Relaxed structures: Zr3Ti2Ir3

The amount of Fe in Zr3Ti2Ir3 was varied, by putting it in place of one Ir atom in cells of 32 and 16 atoms. In each cell the atoms and the lattice relaxed.

Zr3Ti2Ir3 (P63/mcm), relaxed in r2SCAN+SOC:
{"group": "P6_3/mcm", "cell": {"a": 7.887, "c": 5.29}, "sites": [["Ir", "6g", 0, 0.4065, 0.75], ["Ti", "4d", "1/3", "2/3", 0], ["Zr", "6g", 0, 0.2474, 0.25]]}

Zr3Ti2Ir3 (P63/mcm), relaxed in HSE06:
{"group": "P6_3/mcm", "cell": {"a": 7.847, "c": 5.304}, "sites": [["Ir", "6g", 0, 0.4076, 0.75], ["Ti", "4d", "1/3", "2/3", 0], ["Zr", "6g", 0, 0.247, 0.25]]}

Fe substituting for Ir in Zr3Ti2Ir3 (P63/mcm), 8.33% Fe, relaxed in r2SCAN:
{"group": "Amm2", "cell": {"a": 10.586, "b": 13.581, "c": 7.877}, "sites": [["Fe", "2b", 0.5, 0, 0.5903], ["Ir", "2a", 0, 0, 0.5921], ["Ir", "4c", 0.2513, 0, 0.4078], ["Ir", "4d", 0, 0.2027, 0.2028], ["Ir", "4e", 0.5, 0.2032, 0.2033], ["Ir", "8f", 0.2496, 0.2029, 0.7971], ["Ti", "8f", 0.1256, 0.1668, 0.5], ["Ti", "8f", 0.3771, 0.1617, 0.5015], ["Zr", "2a", 0, 0, 0.2448], ["Zr", "2b", 0.5, 0, 0.2558], ["Zr", "4c", 0.2517, 0, 0.7534], ["Zr", "4d", 0, 0.1234, 0.8756], ["Zr", "4e", 0.5, 0.1215, 0.8726], ["Zr", "8f", 0.2514, 0.124, 0.1227]]}

Fe substituting for Ir in Zr3Ti2Ir3 (P63/mcm), 8.33% Fe, relaxed in PBEsol:
{"group": "Amm2", "cell": {"a": 10.434, "b": 13.526, "c": 7.83}, "sites": [["Fe", "2a", 0, 0, 0.5923], ["Ir", "2b", 0.5, 0, 0.5922], ["Ir", "4c", 0.2491, 0, 0.4075], ["Ir", "4d", 0, 0.2035, 0.2036], ["Ir", "4e", 0.5, 0.2028, 0.203], ["Ir", "8f", 0.2501, 0.2032, 0.7971], ["Ti", "8f", 0.1231, 0.1627, 0.5012], ["Ti", "8f", 0.3744, 0.1669, 0.5002], ["Zr", "2a", 0, 0, 0.2563], ["Zr", "2b", 0.5, 0, 0.2448], ["Zr", "4c", 0.2479, 0, 0.7527], ["Zr", "4d", 0, 0.121, 0.8727], ["Zr", "4e", 0.5, 0.1231, 0.8758], ["Zr", "8f", 0.2486, 0.1236, 0.1225]]}

Fe substituting for Ir in Zr3Ti2Ir3 (P63/mcm), 8.33% Fe, relaxed in r2SCAN+SOC:
{"group": "Amm2", "cell": {"a": 10.595, "b": 13.576, "c": 7.87}, "sites": [["Fe", "2b", 0.5, 0, 0.5901], ["Ir", "2a", 0, 0, 0.5916], ["Ir", "4c", 0.2511, 0, 0.4081], ["Ir", "4d", 0, 0.2029, 0.203], ["Ir", "4e", 0.5, 0.2035, 0.2039], ["Ir", "8f", 0.2498, 0.2031, 0.7967], ["Ti", "8f", 0.1255, 0.1668, 0.5], ["Ti", "8f", 0.377, 0.1617, 0.5015], ["Zr", "2a", 0, 0, 0.2449], ["Zr", "2b", 0.5, 0, 0.2555], ["Zr", "4c", 0.2514, 0, 0.7536], ["Zr", "4d", 0, 0.1234, 0.8757], ["Zr", "4e", 0.5, 0.1214, 0.8728], ["Zr", "8f", 0.2514, 0.124, 0.1227]]}

Fe substituting for Ir in Zr3Ti2Ir3 (P63/mcm), 8.33% Fe, relaxed in HSE06:
{"group": "Amm2", "cell": {"a": 10.633, "b": 13.431, "c": 7.874}, "sites": [["Fe", "2b", 0.5, 0, 0.5822], ["Ir", "2a", 0, 0, 0.5908], ["Ir", "4c", 0.249, 0, 0.4091], ["Ir", "4d", 0, 0.2036, 0.2026], ["Ir", "4e", 0.5, 0.2035, 0.204], ["Ir", "8f", 0.25, 0.203, 0.797], ["Ti", "8f", 0.1261, 0.1672, 0.4997], ["Ti", "8f", 0.3773, 0.1574, 0.5027], ["Zr", "2a", 0, 0, 0.2435], ["Zr", "2b", 0.5, 0, 0.2525], ["Zr", "4c", 0.2498, 0, 0.7559], ["Zr", "4d", 0, 0.1233, 0.8756], ["Zr", "4e", 0.5, 0.1232, 0.8753], ["Zr", "8f", 0.2518, 0.1245, 0.1221]]}

Fe substituting for Ir in Zr3Ti2Ir3 (P63/mcm), 16.7% Fe, relaxed in r2SCAN:
16
Lattice="0 0 -5.3031 3.9369 -6.7318 0 -7.8738 0 0" pbc="T T T"
Ti 0.014 -4.559 -5.285
Ti -3.923 -2.173 -5.285
Zr 2.931 -5.098 -3.977
Ir -2.338 -3.999 -3.977
Ir 1.599 -2.733 -3.977
Zr -1.006 -1.634 -3.977
Zr -5.886 0 -3.977
Fe -3.243 0 -3.977
Ti 0.014 -4.559 -2.669
Ti -3.923 -2.173 -2.669
Zr -2.982 -5.057 -1.326
Ir -5.531 -4 -1.326
Ir -1.595 -2.732 -1.326
Zr 0.955 -1.675 -1.326
Ir -4.651 0 -1.326
Zr -1.931 0 -1.326

Fe substituting for Ir in Zr3Ti2Ir3 (P63/mcm), 16.7% Fe, relaxed in PBEsol:
16
Lattice="0 0 -5.2235 3.9074 -6.7167 0 -7.8148 0 0" pbc="T T T"
Ti 0.011 -4.532 -5.207
Ti -3.896 -2.184 -5.207
Zr 2.91 -5.097 -3.918
Ir -2.318 -3.987 -3.918
Ir -6.225 -2.729 -3.918
Zr -0.998 -1.62 -3.918
Zr -5.834 0 -3.918
Fe -3.201 0 -3.918
Ti 0.011 -4.532 -2.628
Ti -3.896 -2.184 -2.628
Zr -2.961 -5.054 -1.306
Ir -5.491 -3.985 -1.306
Ir -1.584 -2.732 -1.306
Zr 0.947 -1.662 -1.306
Ir -4.621 0 -1.306
Zr -1.929 0 -1.306

Fe substituting for Ir in Zr3Ti2Ir3 (P63/mcm), 16.7% Fe, relaxed in r2SCAN+SOC:
16
Lattice="0 0 -5.3025 3.9318 -6.7378 0 -7.8636 0 0" pbc="T T T"
Ti 0.014 -4.559 -5.285
Ti -3.918 -2.179 -5.285
Zr 2.928 -5.104 -3.977
Ir -2.332 -4 -3.977
Ir -6.263 -2.738 -3.977
Zr -1.004 -1.634 -3.977
Zr -5.876 0 -3.977
Fe -3.239 0 -3.977
Ti 0.014 -4.559 -2.669
Ti -3.918 -2.179 -2.669
Zr -2.977 -5.062 -1.326
Ir 2.335 -4.001 -1.326
Ir -1.597 -2.737 -1.326
Zr 0.955 -1.676 -1.326
Ir -4.644 0 -1.326
Zr -1.93 0 -1.326

Fe substituting for Ir in Zr3Ti2Ir3 (P63/mcm), 16.7% Fe, relaxed in HSE06:
16
Lattice="0 0 -5.3231 3.9668 -6.6137 0 -7.9336 0 0" pbc="T T T"
Ti 0.022 -4.506 -5.305
Ti -3.944 -2.107 -5.305
Zr 2.97 -4.991 -3.992
Ir -2.36 -3.916 -3.992
Ir 1.607 -2.697 -3.992
Zr -0.997 -1.623 -3.992
Zr -5.939 0 -3.992
Fe -3.32 0 -3.992
Ti 0.022 -4.506 -2.68
Ti -3.944 -2.107 -2.68
Zr -3.015 -4.959 -1.331
Ir -5.569 -3.921 -1.331
Ir -1.602 -2.693 -1.331
Zr 0.952 -1.655 -1.331
Ir -4.684 0 -1.331
Zr -1.933 0 -1.331
